Relaxed surfaces of BeHg2Te3 (Imm2)

Miller indices refer to the conventional cell with roughly a = 4.4 Å, b = 13.3 Å, c = 6.2 Å. A slab's termination, or an adsorbate's site, needn't be the most stable one. Unless it was free, the lattice is the bulk crystal's, which may come from another functional.

A (010) slab (2 Be, 4 Hg and 6 Te atoms), relaxed in r2SCAN:
12
Lattice="4.3869 0 0 0 6.3345 0 0 0 25.0716" pbc="T T F"
Te 2.193 1.846 7.032
Hg 0 0.315 7.732
Be 2.193 3.053 9.13
Te 0 4.357 9.272
Te 2.193 1.671 11.179
Hg 0 6.215 11.446
Hg 2.193 3.048 13.625
Te 0 4.838 13.892
Te 2.193 1.189 15.8
Be 0 6.221 15.942
Hg 2.193 3.482 17.339
Te 0 5.013 18.039

A (100) slab (5 Be, 10 Hg and 15 Te atoms), relaxed in r2SCAN:
30
Lattice="6.3345 0 0 0 13.1936 0 0 0 23.0338" pbc="T T F"
Te 4.931 1.903 6.848
Te 4.931 11.29 6.848
Te 4.437 6.597 7.209
Hg 5.971 4.34 7.656
Hg 5.971 8.853 7.656
Be 6.025 0 7.761
Hg 3.324 2.116 9.163
Hg 3.324 11.077 9.163
Te 1.878 4.567 9.305
Te 1.878 8.627 9.305
Te 1.395 0 9.432
Be 3.277 6.597 9.35
Be 0.064 0 11.517
Te 4.961 1.984 11.517
Hg 0.096 4.418 11.517
Te 4.56 6.597 11.517
Hg 0.096 8.775 11.517
Te 4.961 11.209 11.517
Te 1.395 0 13.602
Te 1.878 4.567 13.729
Be 3.277 6.597 13.683
Te 1.878 8.627 13.729
Hg 3.324 2.116 13.871
Hg 3.324 11.077 13.871
Be 6.025 0 15.273
Hg 5.971 4.34 15.378
Hg 5.971 8.853 15.378
Te 4.437 6.597 15.824
Te 4.931 1.903 16.185
Te 4.931 11.29 16.185

A (132) slab (5 Be, 10 Hg and 15 Te atoms), relaxed in r2SCAN with the first 6 atoms held:
30
Lattice="7.6394 0 0 0.1071 10.821 0 0 0 23.5746" pbc="T T F"
Te 5.221 4.613 11.565
Hg 7.628 10.754 11.726
Hg 2.622 3.538 11.819
Be 5.126 7.147 11.771
Te 7.431 7.934 11.814
Te 2.601 0.717 12.01
Te 2.373 0.615 7.14
Te 0.197 8.488 7.115
Te 5.435 4.214 7.326
Hg 5.682 6.917 7.832
Hg 2.912 3.229 7.89
Be 0.373 10.721 7.971
Te 6.408 1.09 9.401
Hg 1.236 7.261 9.435
Be 6.391 3.6 9.487
Hg 3.849 10.773 9.522
Te 1.058 4.416 9.593
Te 3.962 7.952 9.784
Te 3.923 8.17 13.751
Te 6.057 0.755 13.972
Be 3.893 10.687 13.998
Hg 6.19 3.596 14.062
Te 1.32 4.338 14.228
Hg 1.269 7.215 14.217
Be 2.883 3.164 15.563
Hg 0.424 10.485 15.7
Hg 5.355 6.844 15.757
Te 2.817 0.803 16.06
Te 4.832 4.203 16.467
Te 0.106 7.919 16.688

A (130) slab (10 Be, 20 Hg and 30 Te atoms), relaxed in r2SCAN:
60
Lattice="6.3345 0 0 0 18.6353 0 0 0 29.9186" pbc="T T F"
Hg 0.071 15.721 8.323
Te 4.854 4.672 8.425
Hg 0.059 9.276 8.447
Te 1.865 13.792 8.379
Be 6.275 2.964 8.736
Te 2.097 7.65 8.743
Te 4.656 17.639 8.779
Te 1.437 1.29 8.897
Te 4.33 10.845 8.858
Hg 3.229 3.133 10.239
Hg 0.047 12.439 10.167
Hg 3.134 15.668 10.21
Hg 0.068 6.264 10.299
Be 6.244 -0.001 10.419
Be 3.184 9.195 10.364
Te 1.741 10.689 11.686
Te 4.91 1.475 11.817
Te 4.495 7.695 11.896
Te 4.892 14.163 11.895
Te 1.229 17.043 11.863
Te 1.763 4.787 12.024
Hg 3.047 18.621 13.327
Be 3.167 6.197 13.436
Hg 6.304 9.283 13.37
Hg 3.167 12.469 13.37
Be 6.286 15.518 13.378
Hg 6.314 3.213 13.569
Te 1.748 7.619 14.829
Te 4.888 16.967 14.756
Te 1.26 13.957 14.883
Te 4.427 4.702 15.036
Te 4.915 11.039 15.089
Te 1.721 1.692 15.162
Hg 3.147 15.446 16.349
Be 3.119 3.14 16.54
Hg 0 6.19 16.548
Hg 3.137 9.376 16.549
Be 0 12.461 16.483
Hg 6.215 0.038 16.592
Te 4.93 13.872 17.895
Te 1.725 4.495 18.024
Te 1.328 10.964 18.023
Te 4.397 1.615 18.055
Te 1.743 17.184 18.102
Te 4.909 7.97 18.233
Be 3.077 0.025 19.499
Be 0.017 9.463 19.555
Hg 3.235 12.395 19.62
Hg 6.301 2.99 19.709
Hg 0.062 15.526 19.68
Hg 3.215 6.22 19.751
Te 4.604 17.368 21.022
Te 1.489 1.019 21.14
Te 1.163 7.813 21.061
Te 5.264 11.008 21.176
Be 3.108 15.694 21.183
Te 5.033 4.867 21.54
Hg 3.226 9.383 21.471
Te 1.686 13.987 21.493
Hg 3.239 2.938 21.596
